Relaxed structures: Pm-3m LiTl(111) on R-3c Ga2O3(0001)

1 cell of LiTl(111) on 1 of Ga2O3(0001), with [1-10] along [1-210]; the film is strained by +2.8% and +2.8% in the plane and −0.7% along its normal. The learned potential PET-MAD placed the film on the substrate, for up to three pairs of terminations. DFT then relaxed up to 6 Å on each side of the interface, with the rest of the substrate held and the rest of the film rigid, and the same atoms of each slab alone.

The interface (16 Ga, 6 Li, 24 O and 6 Tl atoms), relaxed in r2SCAN+rVV10:
52
Lattice="4.9855 0 0 -2.4927 4.3175 0 0 0 43.2" pbc="T T F"
Ga 0 2.878 7.377
O 1.554 0.06 7.511
O 4.155 1.317 7.512
O 1.766 2.94 7.511
Ga 2.492 1.438 8.4
Ga 4.985 0 8.754
O 3.268 0.106 9.75
O 0.952 1.434 9.752
O 3.258 2.776 9.75
Ga -0.001 2.879 10.607
Ga 2.493 1.44 11.17
O -0.756 1.568 12.001
O 1.513 2.878 12.001
O -0.756 4.188 12.001
Ga 0 0 12.825
Ga 0 2.878 13.414
O 3.473 0 14.238
O 0.756 1.31 14.238
O -1.736 3.008 14.238
Ga 2.493 1.439 15.062
Ga 0 0 15.65
O 1.736 0.129 16.475
O 4.005 1.439 16.475
O 1.736 2.749 16.475
Ga 0 2.878 17.299
Ga 2.493 1.439 17.887
O 0.755 1.564 18.707
O -1.512 2.88 18.706
O 0.758 4.188 18.708
Ga 2.494 4.315 19.524
Ga 0.002 2.876 20.119
O 1.528 0.003 20.944
O 4.22 1.314 20.944
O 1.738 2.993 20.946
Ga 2.496 1.437 21.818
Ga -2.488 4.314 22.326
O 3.3 0.128 23.195
O 0.963 1.397 23.19
O 3.231 2.787 23.197
Ga 0.007 2.875 23.78
Li 2.495 1.438 24.362
Tl 0.004 2.855 26.474
Li 2.471 4.31 27.232
Tl 2.447 1.439 27.935
Li -0.024 2.837 29.196
Tl 2.482 4.261 30.145
Li 2.434 1.408 31.096
Tl -0.063 2.842 32.127
Li 2.429 4.281 32.919
Tl 2.435 1.4 34.204
Li -0.055 2.84 34.958
Tl 2.435 4.28 35.819

The strained slab of Pm-3m LiTl(111) alone (6 Li and 6 Tl atoms), relaxed in r2SCAN+rVV10:
12
Lattice="4.9855 0 0 -2.4927 4.3175 0 0 0 24" pbc="T T F"
Li 2.578 1.296 6.767
Tl 0.1 2.728 7.701
Li 2.56 4.191 8.487
Tl 2.501 1.355 9.574
Li 0.049 2.775 10.63
Tl -2.415 4.199 11.485
Li 2.529 1.344 12.519
Tl 0.032 2.779 13.55
Li 2.525 4.217 14.342
Tl 2.53 1.337 15.627
Li 0.04 2.776 16.381
Tl 2.53 4.216 17.242

The interface (16 Ga, 6 Li, 24 O and 6 Tl atoms), relaxed in r2SCAN+rVV10:
52
Lattice="4.9855 0 0 -2.4927 4.3175 0 0 0 43.2" pbc="T T F"
Ga 0 2.878 7.471
O 1.554 0.06 7.605
O 4.155 1.317 7.606
O 1.766 2.94 7.604
Ga 2.492 1.438 8.494
Ga 4.985 0 8.848
O 3.268 0.106 9.844
O 0.952 1.434 9.845
O 3.258 2.776 9.844
Ga -0.001 2.879 10.701
Ga 2.493 1.44 11.264
O -0.756 1.568 12.095
O 1.513 2.878 12.095
O -0.756 4.188 12.095
Ga 0 0 12.919
Ga 0 2.878 13.508
O 3.473 0 14.332
O 0.756 1.31 14.332
O -1.736 3.008 14.332
Ga 2.493 1.439 15.156
Ga 0 0 15.744
O 1.736 0.129 16.569
O 4.005 1.439 16.569
O 1.736 2.749 16.569
Ga 0 2.878 17.393
Ga 2.493 1.439 17.981
O 0.75 1.57 18.793
O -1.507 2.88 18.796
O 0.755 4.183 18.796
Ga 2.492 4.317 19.564
Ga 0 2.877 20.241
O 1.549 0.031 21.037
O 4.181 1.326 21.038
O 1.745 2.958 21.037
Ga 2.491 1.438 22.1
Ga 2.491 4.316 22.254
O 3.375 0.089 23.327
O 0.878 1.349 23.328
O 3.22 2.877 23.327
Ga -0.001 2.88 24.029
Li 2.49 4.317 24.67
Tl 2.489 1.446 25.657
Tl 0.001 2.883 27.008
Li 2.466 1.459 28.323
Tl 4.965 0.016 28.844
Li 0.039 2.856 29.873
Tl 2.67 1.34 31.004
Li -2.317 4.217 31.904
Tl 0.177 2.777 32.925
Li 2.672 1.343 33.98
Tl -2.313 4.22 34.839
Li 0.176 2.777 35.706

The strained slab of Pm-3m LiTl(111) alone (6 Li and 6 Tl atoms), relaxed in r2SCAN+rVV10:
12
Lattice="4.9855 0 0 -2.4927 4.3175 0 0 0 24" pbc="T T F"
Tl 2.447 1.471 6.809
Li 4.978 0.01 7.595
Tl -0.021 2.895 8.382
Li 2.468 1.456 9.714
Tl 4.981 0.005 10.457
Li 0.005 2.88 11.495
Tl 2.508 1.433 12.539
Li -2.48 4.311 13.438
Tl 0.014 2.871 14.459
Li 2.51 1.437 15.515
Tl -2.476 4.314 16.374
Li 0.014 2.871 17.24
